Relaxed structures: Fm-3m PbTe(111) on R-3m KNdTe2(0001)

2 cells of PbTe(111) on 2 of KNdTe2(0001), with [10-1] along [11-20]; the film is strained by −0.1% and −0.1% in the plane and +0.2% along its normal. The learned potential PET-MAD placed the film on the substrate, for up to three pairs of terminations. DFT then relaxed up to 6 Å on each side of the interface, with the rest of the substrate held and the rest of the film rigid, and the same atoms of each slab alone.

The interface (6 K, 6 Nd, 12 Pb and 24 Te atoms), relaxed in r2SCAN+rVV10:
48
Lattice="-2.2978 3.9799 0 -6.8934 -3.9799 0 0 0 60.48" pbc="T T F"
K -4.619 -0.016 7.046
Te -6.917 -1.343 8.997
Te -4.573 2.665 8.973
Nd -6.913 1.313 10.81
Nd -2.281 1.332 10.805
Te -4.596 0 12.621
Te 0 0 12.621
K -6.893 -1.327 14.907
K -2.298 -1.327 14.907
Te -4.596 -2.653 17.192
Te -2.298 1.327 17.192
Nd -4.596 0 18.964
Nd 0 0 18.964
Te -6.893 -1.327 20.736
Te -2.298 -1.327 20.736
K -4.596 -2.653 23.022
K -2.298 1.327 23.022
Te -4.596 0 25.308
Te 0 0 25.308
Nd -6.893 -1.325 27.064
Nd -2.3 -1.327 27.085
Te -4.63 -2.672 28.831
Te -2.261 1.349 28.887
K -4.601 0.001 30.99
Pb -0.064 -0.03 31.299
Te -6.96 -1.359 33.007
Te -2.254 -1.295 33.091
Pb -2.319 1.321 34.875
Pb -4.622 -2.661 34.977
Te -6.885 -3.968 36.83
Te -4.623 -0.009 36.788
Pb -6.909 -1.328 38.667
Pb -2.313 -1.328 38.667
Te -4.611 -2.655 40.549
Te -2.313 1.325 40.549
Pb -4.611 -0.001 42.431
Pb -0.016 -0.001 42.431
Te -6.909 -1.328 44.314
Te -2.313 -1.328 44.314
Pb -4.611 -2.655 46.196
Pb -2.313 1.325 46.196
Te -4.611 -0.001 48.078
Te -0.016 -0.001 48.078
Pb -6.877 -1.306 49.812
Pb -2.25 -1.287 50.135
Te -4.602 -2.651 51.91
Te -2.331 1.318 51.885
Pb -4.54 0.04 53.382

The strained slab of Fm-3m PbTe(111) alone (12 Pb and 12 Te atoms), relaxed in r2SCAN+rVV10:
24
Lattice="-2.2978 3.9799 0 -6.8934 -3.9799 0 0 0 35.84" pbc="T T F"
Pb -0.097 -0.043 7.076
Te -6.88 -1.306 8.466
Te -2.332 -1.333 8.512
Pb -2.361 1.304 10.245
Pb -4.629 -2.66 10.562
Te -6.898 -3.968 12.3
Te -4.602 0.01 12.271
Pb -6.909 -1.321 14.165
Pb -2.313 -1.321 14.165
Te -4.611 -2.648 16.047
Te -2.313 1.332 16.047
Pb -4.611 0.005 17.929
Pb -0.015 0.005 17.929
Te -6.909 -1.321 19.811
Te -2.313 -1.321 19.811
Pb -4.611 -2.648 21.694
Pb -2.313 1.332 21.694
Te -4.611 0.005 23.576
Te -0.015 0.005 23.576
Pb -6.876 -1.299 25.31
Pb -2.249 -1.28 25.632
Te -4.602 -2.644 27.408
Te -2.331 1.325 27.383
Pb -4.54 0.047 28.88
